Relaxed structures from a DFT study of randomly placed Al atoms on W sites in Al5W (P6322); 6.2 per 100 lattice sites, or 38% of the W sites

They can include metastable forms, forms that only their symmetry keeps from distorting, and reference structures, such as a clean host or a free molecule. Many lattices were held, and may come from another functional. Learned potentials proposed many of the starting structures, and made any amorphous part.

A periodic cell (172 Al and 20 W atoms), relaxed in PBEsol with the lattice free:
192
Lattice="4.8839 -8.4521 -9.0395 4.8658 -8.4521 9.0297 -14.6711 -8.479 0.0149" pbc="T T T"
Al -7.328 -15.447 -6.786
W -4.888 -14.118 -6.817
Al -2.531 -12.734 -6.783
Al -4.964 -11.33 -6.756
Al 0.013 -11.272 -6.777
W 2.428 -9.852 -6.83
Al 0.017 -8.501 -6.773
Al 4.835 -8.409 -6.814
Al 2.486 -7.057 -6.771
Al -2.516 -9.902 -6.734
Al -5.718 -15.529 -4.583
Al -3.271 -14.173 -4.555
Al -8.159 -14.126 -4.555
Al 1.655 -11.268 -4.558
Al 4.052 -9.857 -4.603
Al 1.653 -8.46 -4.558
Al -5.719 -18.332 -4.495
Al -8.143 -16.954 -4.522
Al -3.225 -16.943 -4.507
Al -0.865 -15.492 -4.51
Al -10.589 -15.448 -4.508
Al 1.541 -14.091 -4.503
Al -5.695 -12.778 -4.504
Al -10.561 -12.72 -4.52
Al -0.849 -12.679 -4.547
Al 4.108 -12.682 -4.547
Al -3.288 -11.273 -4.457
Al 6.49 -11.257 -4.547
Al -8.161 -11.246 -4.529
Al -5.691 -9.916 -4.515
Al -0.865 -9.92 -4.493
Al -3.263 -8.432 -4.476
Al -0.85 -7.051 -4.528
Al 1.587 -5.625 -4.511
Al -7.266 -21.18 -2.259
Al -2.476 -21.152 -2.25
Al 2.341 -18.286 -2.264
Al -9.777 -16.922 -2.257
Al -0.036 -16.923 -2.258
Al 4.84 -16.849 -2.277
Al -7.279 -15.489 -2.253
W -2.47 -15.525 -2.275
W 2.425 -15.464 -2.283
Al -0.051 -14.165 -2.268
Al -9.758 -14.087 -2.253
Al 4.884 -14.131 -2.258
Al -12.174 -12.682 -2.251
Al 2.407 -12.725 -2.259
Al -7.328 -12.613 -2.254
W -9.768 -11.325 -2.264
W -4.908 -11.31 -2.251
Al -0.085 -11.319 -2.257
Al 4.932 -11.304 -2.293
Al -2.531 -9.855 -2.255
Al 2.447 -9.862 -2.269
Al -9.762 -8.476 -2.256
Al -0.034 -8.448 -2.266
W -7.327 -7.065 -2.254
Al -0.031 -5.656 -2.262
W -4.916 -19.729 -2.235
W -0.037 -19.734 -2.241
Al -7.303 -18.334 -2.246
Al -2.458 -18.346 -2.248
Al -4.836 -16.956 -2.231
Al -4.868 -14.094 -2.249
Al -2.534 -12.745 -2.249
Al -12.152 -9.852 -2.219
Al -7.34 -9.868 -2.249
Al -4.917 -8.489 -2.248
W -2.422 -7.063 -2.237
Al 2.443 -7.007 -2.233
Al -4.879 -5.726 -2.238
Al -2.448 -4.285 -2.245
Al 3.303 -14.13 -0.052
Al -6.487 -5.668 -0.054
Al -4.051 -23.965 0.029
Al -1.639 -22.549 -0.018
Al -4.134 -21.161 0
Al 0.732 -21.103 0.011
Al -6.545 -19.681 0.01
Al -1.666 -19.725 -0.011
Al 3.225 -19.744 0.024
Al -4.075 -18.386 0.013
Al 0.788 -18.367 -0.011
Al -8.926 -18.285 0.043
Al 5.638 -18.35 0.018
Al -1.707 -16.914 -0.023
Al 3.246 -16.909 -0.039
Al 8.107 -16.95 -0.045
Al -8.984 -15.457 0.028
Al -4.105 -15.479 -0.032
Al 0.816 -15.521 0.001
Al 5.761 -15.477 -0.026
Al -6.534 -14.107 0.03
Al -1.675 -14.094 0.014
Al 8.137 -14.143 0.009
Al -8.991 -12.723 0.011
Al -4.142 -12.684 0.015
Al 5.699 -12.67 -0.042
Al -11.406 -11.269 -0.017
Al -6.497 -11.27 0.045
Al 3.255 -11.316 0.012
Al -1.662 -11.23 0.018
Al -8.987 -9.919 0.016
Al -4.082 -9.909 0.003
Al 0.816 -9.862 -0.014
Al -1.662 -8.522 -0.018
Al 3.267 -8.493 0.026
Al -11.424 -8.434 -0.014
Al -6.54 -8.446 0.015
Al -4.019 -7.086 -0.016
Al -8.944 -6.995 -0.033
Al -1.62 -5.664 0.032
Al -4.109 -4.262 -0.008
Al 0.798 -4.255 0.029
Al -1.691 -2.772 -0.037
Al 0.814 -1.452 -0.027
Al -6.555 -16.865 0.09
Al -11.372 -14.167 0.064
Al 0.708 -12.681 0.057
Al 0.846 -7.038 0.097
W -4.896 -22.535 2.24
Al -7.266 -21.106 2.244
Al -2.469 -21.141 2.24
Al -0.095 -16.905 2.246
Al 2.37 -15.507 2.248
Al 4.899 -14.086 2.208
Al 4.957 -11.23 2.236
Al -12.204 -9.864 2.242
Al -9.703 -8.437 2.231
Al -7.366 -7.095 2.249
Al -4.905 -5.706 2.235
Al -2.417 -4.2 2.242
Al -0.062 -2.849 2.218
Al -4.894 -19.746 2.258
W -7.317 -18.318 2.302
W -2.459 -18.32 2.25
Al -4.904 -17.004 2.281
Al -9.712 -16.873 2.303
Al -7.378 -15.524 2.294
Al -2.453 -15.537 2.256
W -9.775 -14.087 2.304
Al -4.923 -14.106 2.294
W -0.052 -14.14 2.272
Al -7.401 -12.658 2.305
Al -2.428 -12.669 2.281
Al 2.362 -12.723 2.251
Al -9.737 -11.295 2.268
Al -0.083 -11.304 2.273
Al -4.91 -11.249 2.289
W -7.343 -9.884 2.28
W -2.508 -9.876 2.266
Al 2.421 -9.839 2.291
Al -4.925 -8.546 2.276
Al -0.096 -8.439 2.266
Al -2.438 -7.088 2.261
Al 2.436 -6.984 2.281
W -0.04 -5.653 2.303
Al 2.44 -4.28 2.274
Al -8.158 -19.741 4.485
Al -5.739 -18.391 4.531
Al -3.276 -16.893 4.51
Al -0.861 -15.496 4.521
Al -8.144 -14.15 4.525
Al -3.311 -14.162 4.545
Al 1.595 -14.107 4.528
Al -10.569 -12.651 4.498
Al -0.772 -12.722 4.521
Al 4.067 -12.641 4.46
Al -3.266 -11.283 4.531
Al -0.861 -9.894 4.486
Al 4.069 -9.839 4.522
Al -3.29 -8.414 4.499
Al 1.59 -8.414 4.544
Al -0.888 -6.993 4.517
Al 4.006 -7.004 4.496
Al 1.565 -5.621 4.549
Al -8.133 -16.98 4.574
Al -5.768 -15.511 4.565
Al -5.681 -12.68 4.571
Al -8.178 -11.25 4.556
Al 1.621 -11.244 4.567
Al -5.733 -9.913 4.556
Al 4.899 -11.233 6.747
Al -9.795 -16.838 6.787
W -7.36 -15.516 6.798
Al -9.777 -14.098 6.785
Al -4.931 -14.106 6.754
Al -2.559 -12.728 6.774
Al -0.081 -11.287 6.789
Al 2.408 -9.801 6.761
W 2.432 -7.026 6.76

A periodic cell (172 Al and 20 W atoms), relaxed in PBEsol with the lattice free:
192
Lattice="4.8424 -8.4411 9.0447 9.7629 0.012 -9.076 7.3081 12.6864 9.0438" pbc="T T T"
Al 9.741 -0.061 -6.796
Al 11.364 -2.781 -4.572
Al 6.529 -0.029 -4.561
Al 11.409 0.07 -4.579
Al 8.905 -1.38 -4.483
Al 8.925 1.41 -4.549
Al 11.383 2.807 -4.522
Al 12.152 -4.175 -2.285
Al 7.31 -1.452 -2.252
Al 12.164 -1.363 -2.293
Al 4.884 -0.033 -2.266
Al 7.315 1.382 -2.28
W 12.209 1.412 -2.277
Al 9.786 2.799 -2.273
Al 12.189 4.206 -2.295
Al 14.68 5.651 -2.34
Al 12.178 7.038 -2.27
Al 14.667 8.501 -2.275
W 9.763 -2.781 -2.244
Al 9.811 -0.01 -2.249
Al 12.996 -5.566 -0.026
Al 10.508 -4.253 -0.02
Al 8.141 -2.809 0.003
Al 13.068 -2.752 0.022
Al 5.726 -1.398 -0.007
Al 10.597 -1.445 0.028
Al 3.203 -0.023 0.024
Al 8.075 0.023 0.028
Al 13.002 0.012 -0.014
Al 10.527 1.429 -0.017
Al 5.65 1.451 0.014
Al 15.456 1.464 -0.043
Al 8.161 2.83 0.031
Al 12.998 2.823 -0.047
Al 5.652 4.184 0
Al 10.496 4.245 0.035
Al 15.451 4.252 -0.047
Al 12.982 5.63 0.005
Al 15.484 7.019 -0.03
Al 12.984 8.435 0.012
Al 15.453 9.898 0.021
Al 8.155 5.689 0.052
Al 10.609 7.083 0.052
Al 12.082 -7.075 2.243
W 9.711 -5.618 2.235
Al 14.588 -5.628 2.24
Al 7.281 -4.223 2.216
Al 12.094 -4.167 2.236
Al 4.87 -2.811 2.24
Al 9.728 -2.808 2.245
Al 14.63 -2.744 2.225
W 2.405 -1.417 2.226
W 7.325 -1.426 2.235
Al 4.888 -0.002 2.242
Al 9.739 0.006 2.24
Al 14.622 -0.045 2.221
Al 12.137 1.385 2.239
Al 17.053 1.371 2.239
W 4.845 2.832 2.245
Al 17.061 4.254 2.233
W 7.292 7.054 2.241
Al 17.063 7.139 2.239
Al 12.176 9.886 2.242
Al 17.061 9.934 2.239
W 12.196 -1.388 2.261
Al 2.492 1.37 2.267
Al 7.301 1.428 2.25
W 9.813 2.831 2.262
Al 14.562 2.825 2.251
Al 7.323 4.223 2.266
Al 12.134 4.302 2.286
Al 9.741 5.657 2.259
Al 14.594 5.686 2.254
W 12.202 7.064 2.315
Al 9.766 8.459 2.278
Al 14.556 8.506 2.264
W 14.637 11.253 2.304
Al 11.367 -5.66 4.439
Al 6.438 -5.622 4.441
Al 6.448 -2.78 4.449
Al 3.991 -1.455 4.441
Al 8.961 -6.99 4.476
Al 4.053 -4.293 4.461
Al 8.947 -4.239 4.486
Al 13.794 -4.25 4.528
Al 11.352 -2.757 4.514
Al 16.222 -2.829 4.459
Al 13.762 -1.475 4.495
Al 8.908 -1.389 4.492
Al 6.506 -0.015 4.474
Al 11.399 0.019 4.48
Al 16.177 -0.043 4.48
Al 13.821 1.446 4.54
Al 4.094 1.453 4.51
Al 8.919 1.474 4.455
Al 18.637 1.459 4.496
Al 6.457 2.836 4.48
Al 11.438 2.81 4.49
Al 16.23 2.782 4.488
Al 4.134 4.243 4.482
Al 8.974 4.193 4.496
Al 18.661 4.251 4.51
Al 6.49 5.718 4.458
Al 11.354 5.696 4.536
Al 8.921 7.031 4.479
Al 18.634 7.013 4.507
Al 13.844 7.059 4.546
Al 11.403 8.485 4.521
Al 16.258 8.534 4.534
Al 8.908 9.875 4.504
Al 13.757 9.902 4.519
Al 11.339 11.287 4.496
Al 13.854 4.265 4.557
Al 16.218 5.672 4.551
Al 7.324 -4.198 6.736
Al 4.86 -2.769 6.724
W 9.738 -2.832 6.746
Al 7.343 -1.411 6.747
Al 9.789 -0.037 6.733
Al 9.805 2.853 6.74
Al 7.364 4.263 6.729
W 9.728 5.664 6.717
Al 9.752 8.476 6.745
Al 7.325 -7.05 6.767
Al 4.862 -5.622 6.757
Al 9.721 -5.605 6.767
Al 12.117 -4.209 6.792
Al 14.556 -2.818 6.818
Al 12.132 -1.402 6.781
Al 4.839 0.032 6.752
Al 14.567 0.015 6.798
Al 7.33 1.433 6.759
W 12.187 1.375 6.753
Al 17.025 1.464 6.796
Al 4.846 2.817 6.757
Al 14.552 2.858 6.8
Al 19.502 2.851 6.796
Al 12.173 4.264 6.77
Al 16.987 4.278 6.805
W 14.616 5.657 6.82
Al 19.439 5.668 6.794
Al 7.358 7.107 6.756
Al 12.172 7.078 6.768
Al 16.98 7.107 6.772
Al 14.596 8.481 6.8
W 7.301 9.92 6.759
W 12.168 9.918 6.77
Al 9.75 11.242 6.761
Al 5.62 -7.042 9.045
Al 5.682 -4.195 9.006
Al 8.102 -2.758 9.006
Al 10.547 -1.464 9.026
Al 5.758 -1.373 9.008
Al 12.963 -0.033 9.035
Al 10.531 1.411 8.964
Al 8.114 2.795 9.038
Al 12.91 2.79 9.047
Al 10.497 4.266 8.976
Al 8.138 5.672 8.982
Al 12.993 5.688 9.001
Al 10.505 7.055 8.991
Al 8.091 8.52 9.007
Al 12.952 8.486 9.009
Al 10.595 9.902 9.03
Al 8.16 11.288 9.006
Al 8.051 -5.672 9.091
Al 8.128 0.025 9.061
Al 15.436 1.498 9.102
Al 17.918 2.857 9.077
Al 15.369 4.197 9.055
Al 20.243 4.283 9.105
Al 17.831 5.717 9.065
Al 15.403 7.033 9.054
W 12.138 7.057 11.198
Al 7.346 -4.169 11.294
Al 9.721 -2.807 11.309
W 7.299 -1.406 11.283
Al 9.721 -0.061 11.299
Al 12.199 1.371 11.271
Al 9.781 2.812 11.27
W 14.534 2.828 11.313
Al 17.005 4.231 11.284
Al 12.218 4.296 11.256
Al 9.754 5.686 11.287
Al 14.605 5.667 11.295
Al 9.791 8.503 11.275
Al 11.323 0.021 13.546
Al 13.868 4.273 13.526
Al 11.371 5.64 13.511
Al 8.821 -1.388 13.56
Al 11.322 2.835 13.572
Al 12.159 4.233 15.813

A periodic cell (172 Al and 20 W atoms), relaxed in PBEsol with the lattice free:
192
Lattice="-0.0297 -8.4625 9.0644 12.2064 -4.174 -9.0509 9.7734 8.4456 9.0161" pbc="T T T"
Al 12.293 -4.145 -6.811
Al 11.375 -5.63 -4.554
Al 13.912 -4.25 -4.551
Al 11.387 -2.793 -4.551
Al 8.943 -4.196 -4.506
Al 13.782 -1.436 -4.547
Al 12.201 -9.885 -2.261
Al 12.201 -7.036 -2.298
Al 9.729 -5.569 -2.265
Al 14.686 -5.601 -2.293
Al 12.165 -4.182 -2.296
Al 7.313 -4.117 -2.259
W 4.885 -2.8 -2.294
W 9.778 -2.812 -2.29
Al 14.63 -2.748 -2.277
Al 12.145 -1.37 -2.3
Al 17.072 -1.279 -2.312
Al 9.756 0.009 -2.288
Al 14.661 0.107 -2.298
W 17.094 1.478 -2.305
Al 7.33 -1.372 -2.236
Al 3.254 -2.768 -0.072
Al 17.871 -2.723 -0.086
Al 5.722 -1.443 -0.057
Al 3.214 0.007 -0.065
Al 17.933 0.089 -0.066
Al 17.944 2.822 -0.07
Al 10.644 -9.814 -0.006
Al 12.987 -8.384 0.039
Al 10.51 -7.003 -0.046
Al 15.42 -6.952 -0.022
Al 8.089 -5.652 0.018
Al 12.979 -5.565 -0.007
Al 5.668 -4.206 -0.019
Al 10.518 -4.233 -0.041
Al 15.433 -4.136 0.049
Al 8.195 -2.78 -0.009
Al 13.026 -2.776 0.018
Al 10.552 -1.444 -0.02
Al 15.473 -1.346 -0.02
Al 13.011 -0.046 -0.048
Al 8.14 0.086 -0.035
Al 10.642 1.442 -0.032
Al 15.513 1.448 -0.011
Al 8.071 -8.427 0.082
Al 9.712 -5.64 2.241
Al 2.494 -4.182 2.233
Al 4.838 -2.829 2.23
W 2.476 -1.401 2.176
Al 7.291 -1.383 2.24
W 12.2 -1.388 2.233
Al 9.815 0.009 2.231
Al 19.554 0.031 2.235
Al 4.826 0.064 2.2
Al 7.284 1.471 2.206
W 14.665 2.824 2.249
Al 9.819 2.859 2.225
Al 19.533 2.917 2.201
Al 17.02 4.287 2.216
Al 9.749 -11.195 2.273
W 12.175 -9.84 2.283
Al 9.726 -8.498 2.292
Al 14.604 -8.498 2.264
Al 7.227 -7.074 2.271
Al 12.179 -7.061 2.26
W 4.855 -5.606 2.289
Al 14.628 -5.625 2.303
Al 7.259 -4.232 2.263
Al 12.184 -4.164 2.277
Al 17.108 -4.206 2.262
Al 9.774 -2.765 2.264
Al 14.592 -2.786 2.282
Al 17.071 -1.37 2.25
Al 14.601 0.048 2.263
Al 2.454 1.401 2.263
Al 12.27 1.4 2.258
Al 17.073 1.458 2.253
Al 21.196 0.051 4.447
Al 8.929 1.409 4.431
Al 6.505 2.846 4.436
Al 11.352 -8.38 4.515
Al 16.209 -8.399 4.491
Al 4.047 -7.013 4.544
Al 8.896 -7.001 4.537
Al 6.515 -5.68 4.507
Al 4.133 -4.218 4.545
Al 8.939 -4.164 4.485
Al 1.652 -2.824 4.458
Al 11.347 -2.749 4.498
Al 4.088 -1.407 4.484
Al 13.849 -1.425 4.504
Al 6.513 0.03 4.504
Al 11.434 0.013 4.5
Al 16.313 -0.026 4.536
Al 18.717 1.402 4.498
Al 4.093 1.493 4.5
Al 11.423 2.764 4.511
Al 16.297 2.831 4.486
Al 8.977 4.199 4.531
Al 13.895 4.254 4.49
Al 16.243 5.701 4.498
Al 8.9 -9.881 4.569
Al 6.485 -8.456 4.563
Al 13.758 -6.984 4.56
Al 1.589 -5.624 4.567
Al 11.376 -5.599 4.563
Al 16.219 -5.646 4.565
Al 13.876 -4.199 4.578
Al 18.697 -4.146 4.561
Al 6.493 -2.77 4.58
Al 16.204 -2.829 4.552
Al 8.894 -1.36 4.571
Al 18.694 -1.418 4.551
Al 13.892 1.46 4.566
Al 7.32 1.436 6.735
Al 9.825 2.845 6.745
Al 12.212 4.25 6.734
W 9.78 5.631 6.74
Al 12.204 7.062 6.727
Al 4.845 -8.453 6.786
W 12.201 -7.074 6.816
W 2.426 -7.017 6.78
W 7.295 -7.035 6.761
Al 4.871 -5.651 6.785
Al 9.757 -5.694 6.781
Al 14.637 -5.61 6.795
Al 19.517 -5.569 6.808
Al 2.505 -4.261 6.811
Al 7.238 -4.268 6.782
Al 12.261 -4.267 6.818
Al 17.06 -4.196 6.819
W 4.866 -2.819 6.807
Al 9.765 -2.836 6.807
W 14.602 -2.785 6.828
W 19.535 -2.767 6.808
Al 17.064 -1.454 6.797
Al 7.282 -1.436 6.827
Al 12.235 -1.373 6.784
Al 4.877 -0.039 6.77
Al 9.81 0.014 6.773
Al 14.577 -0.013 6.803
Al 19.515 -0.033 6.765
W 12.201 1.407 6.785
Al 17.021 1.418 6.786
Al 14.568 2.871 6.777
Al 7.334 4.31 6.758
Al 5.708 -7.062 9.022
Al 3.266 -5.708 9.042
Al 8.163 -5.617 8.98
Al 5.609 -4.229 9.024
Al 15.371 -4.198 9.05
Al 20.325 -4.165 9.005
Al 12.994 -2.76 9.044
Al 15.493 -1.38 9.048
Al 10.546 1.444 9.007
Al 8.102 2.758 9.036
Al 10.547 4.235 8.976
Al 8.217 5.652 9.002
Al 10.573 7.042 8.98
Al 0.833 -7.012 9.051
Al 13.003 -5.688 9.086
Al 10.56 -4.227 9.063
Al 8.152 -2.814 9.12
Al 17.944 -2.801 9.082
Al 10.601 -1.455 9.067
Al 5.687 -1.428 9.073
Al 8.119 -0.058 9.063
Al 12.958 0.017 9.066
Al 15.395 1.475 9.057
Al 12.95 2.808 9.05
W 4.851 -5.601 11.249
Al 7.243 -4.183 11.303
Al 12.265 -4.18 11.32
Al 4.88 -2.837 11.317
Al 9.743 -2.785 11.318
Al 14.619 -2.788 11.295
W 12.167 -1.389 11.331
W 17.068 -1.42 11.342
Al 9.734 -0.068 11.337
Al 14.623 -0.008 11.323
Al 7.315 1.359 11.285
Al 12.243 1.397 11.312
Al 9.813 2.785 11.287
Al 9.831 5.645 11.252
W 7.279 -1.416 11.372
Al 6.447 -2.765 13.592
Al 11.324 -2.837 13.557
Al 8.893 -1.454 13.597
Al 13.762 -1.42 13.565
Al 11.368 0.04 13.555
Al 8.897 1.427 13.586
Al 9.758 -0.017 15.805

A periodic cell (160 Al and 32 W atoms), relaxed in PBEsol with the lattice free:
192
Lattice="4.8708 -8.4372 -8.8224 4.8717 -8.4369 8.8227 -14.6258 -8.444 -0.0009" pbc="T T T"
Al -7.317 -15.472 -6.618
W -9.754 -14.069 -6.617
W -4.88 -14.068 -6.617
Al -7.317 -12.661 -6.618
Al -2.443 -12.659 -6.618
Al -4.878 -11.252 -6.618
Al -0.003 -11.251 -6.618
W -2.442 -9.847 -6.617
W 2.433 -9.846 -6.617
Al -0.004 -8.439 -6.618
Al 4.87 -8.437 -6.617
Al 2.435 -7.03 -6.617
Al -5.703 -18.305 -4.411
Al -8.11 -16.88 -4.413
Al -3.236 -16.879 -4.412
Al -5.704 -15.456 -4.412
Al -0.83 -15.454 -4.412
Al -8.139 -14.086 -4.411
Al -3.265 -14.085 -4.411
Al 1.61 -14.083 -4.411
Al -10.546 -12.662 -4.413
Al -5.671 -12.66 -4.412
Al -0.797 -12.658 -4.412
Al 4.077 -12.657 -4.412
Al -8.14 -11.238 -4.412
Al -3.265 -11.236 -4.412
Al 1.609 -11.234 -4.412
Al 6.483 -11.232 -4.411
Al -5.701 -9.866 -4.411
Al -0.826 -9.864 -4.411
Al 4.048 -9.863 -4.41
Al -3.233 -8.44 -4.412
Al 1.642 -8.438 -4.412
Al -0.827 -7.016 -4.411
Al 4.048 -7.014 -4.411
Al 1.613 -5.644 -4.41
W -4.88 -19.692 -2.205
Al -7.319 -18.286 -2.207
Al -2.445 -18.284 -2.206
Al -4.879 -16.878 -2.206
Al -0.005 -16.876 -2.207
W -7.315 -15.473 -2.205
W -2.441 -15.472 -2.205
W 2.433 -15.47 -2.205
Al -9.755 -14.067 -2.207
Al -4.88 -14.066 -2.206
Al -0.006 -14.064 -2.206
Al 4.868 -14.062 -2.206
Al -7.315 -12.66 -2.206
Al -2.441 -12.658 -2.207
Al 2.434 -12.656 -2.206
Al 7.308 -12.654 -2.206
W -9.751 -11.255 -2.205
W -4.877 -11.253 -2.205
W -0.002 -11.252 -2.205
W 4.872 -11.25 -2.205
Al -12.191 -9.849 -2.207
Al -7.316 -9.847 -2.206
Al -2.442 -9.846 -2.206
Al 2.433 -9.844 -2.206
Al -9.751 -8.441 -2.206
Al -4.877 -8.439 -2.206
Al -0.002 -8.438 -2.206
Al 4.872 -8.436 -2.206
W -7.312 -7.035 -2.205
W -2.438 -7.033 -2.205
W 2.436 -7.031 -2.205
Al -4.878 -5.627 -2.206
Al -0.003 -5.625 -2.206
Al -2.438 -4.219 -2.206
Al 2.436 -4.217 -2.206
W 0 -2.813 -2.205
Al -4.06 -23.894 -0.001
Al -1.622 -22.522 0
Al -4.09 -21.099 0
Al 0.784 -21.098 0
Al -6.496 -19.675 -0.001
Al -1.622 -19.674 -0.001
Al 3.253 -19.672 -0.001
Al -4.057 -18.304 0
Al 0.817 -18.302 0
Al 5.691 -18.3 0
Al -6.525 -16.881 0
Al -1.651 -16.879 0
Al 3.223 -16.878 0
Al 8.097 -16.876 0.001
Al -8.931 -15.457 -0.001
Al -4.057 -15.455 -0.001
Al 0.817 -15.453 -0.001
Al 5.691 -15.451 -0.001
Al -6.493 -14.085 0
Al -1.618 -14.084 0
Al 3.256 -14.082 0
Al 8.13 -14.08 0
Al -8.961 -12.662 0
Al -4.087 -12.661 0
Al 0.788 -12.659 0
Al 5.662 -12.657 0.001
Al -11.367 -11.238 -0.002
Al -6.493 -11.236 -0.001
Al -1.618 -11.235 -0.001
Al 3.256 -11.233 -0.001
Al -8.929 -9.867 0
Al -4.054 -9.865 0
Al 0.82 -9.864 0
Al 5.695 -9.862 0
Al -11.397 -8.444 0
Al -6.523 -8.442 0
Al -1.648 -8.441 0
Al 3.226 -8.439 0.001
Al -8.929 -7.018 -0.001
Al -4.054 -7.016 -0.001
Al 0.82 -7.014 -0.001
Al -6.49 -5.647 0
Al -1.616 -5.645 0
Al 3.259 -5.643 0
Al -4.084 -4.222 0
Al 0.79 -4.22 0.001
Al -1.616 -2.796 -0.001
Al 0.823 -1.424 0
Al -4.88 -19.691 2.205
W -7.318 -18.288 2.206
W -2.444 -18.286 2.206
Al -4.881 -16.879 2.205
Al -0.007 -16.878 2.205
Al -7.316 -15.472 2.205
Al -2.442 -15.471 2.205
Al 2.433 -15.469 2.205
W -9.754 -14.069 2.205
W -4.88 -14.068 2.206
W -0.005 -14.066 2.206
W 4.869 -14.064 2.206
Al -7.317 -12.661 2.205
Al -2.443 -12.659 2.205
Al 2.432 -12.657 2.205
Al 7.306 -12.655 2.205
Al -9.752 -11.254 2.205
Al -4.877 -11.252 2.205
Al -0.003 -11.251 2.205
Al 4.871 -11.249 2.205
W -12.19 -9.851 2.205
W -7.315 -9.849 2.206
W -2.441 -9.847 2.206
W 2.433 -9.846 2.206
Al -9.753 -8.442 2.205
Al -4.878 -8.441 2.204
Al -0.004 -8.439 2.205
Al 4.87 -8.437 2.205
Al -7.313 -7.033 2.205
Al -2.439 -7.032 2.205
Al 2.436 -7.03 2.205
W -4.877 -5.629 2.206
W -0.003 -5.627 2.206
Al -2.439 -4.22 2.204
Al 2.435 -4.218 2.205
Al 0 -2.811 2.205
Al -5.703 -18.305 4.412
Al -8.11 -16.88 4.41
Al -3.235 -16.879 4.41
Al -5.704 -15.456 4.411
Al -0.83 -15.454 4.411
Al -8.139 -14.086 4.412
Al -3.265 -14.085 4.412
Al 1.61 -14.083 4.412
Al -10.545 -12.661 4.41
Al -5.671 -12.66 4.41
Al -0.797 -12.658 4.41
Al 4.078 -12.657 4.411
Al -8.139 -11.237 4.411
Al -3.265 -11.236 4.411
Al 1.609 -11.234 4.411
Al 6.483 -11.232 4.411
Al -5.7 -9.866 4.412
Al -0.826 -9.864 4.412
Al 4.048 -9.863 4.412
Al -3.232 -8.44 4.41
Al 1.642 -8.438 4.41
Al -0.826 -7.015 4.411
Al 4.048 -7.014 4.411
Al 1.613 -5.644 4.412
W -7.315 -15.473 6.617
Al -9.755 -14.067 6.616
Al -4.88 -14.066 6.616
Al -7.315 -12.659 6.616
Al -2.441 -12.658 6.616
W -4.876 -11.253 6.617
W -0.002 -11.251 6.617
Al -2.442 -9.845 6.616
Al 2.432 -9.844 6.616
Al -0.002 -8.437 6.616
Al 4.872 -8.435 6.616
W 2.437 -7.031 6.618
